Relaxed structures: bilayer Cr3S4

The layers stand free in vacuum.

The bilayer (6 Cr and 8 S atoms), relaxed in r2SCAN+rVV10:
14
Lattice="3.4654 0 0 -1.7327 3.0011 0 0 0 34.56" pbc="T T F"
S 1.733 1 7.309
Cr 0 0 8.501
S 0 2.001 10.098
Cr 0 0 11.562
S 1.733 1 13.027
Cr 0 0 14.62
S 0 2.001 15.81
S 1.733 1 18.75
Cr 0 0 19.94
S 0 2.001 21.533
Cr 0 0 22.998
S 1.733 1 24.462
Cr 0 0 26.059
S 0 2.001 27.251

One layer alone (3 Cr and 4 S atoms), relaxed in r2SCAN+rVV10:
7
Lattice="3.4654 0 0 -1.7327 3.0011 0 0 0 34.56" pbc="T T F"
S 1.733 1 18.747
Cr 0 0 19.939
S 0 2.001 21.536
Cr 0 0 22.999
S 1.733 1 24.462
Cr 0 0 26.059
S 0 2.001 27.251
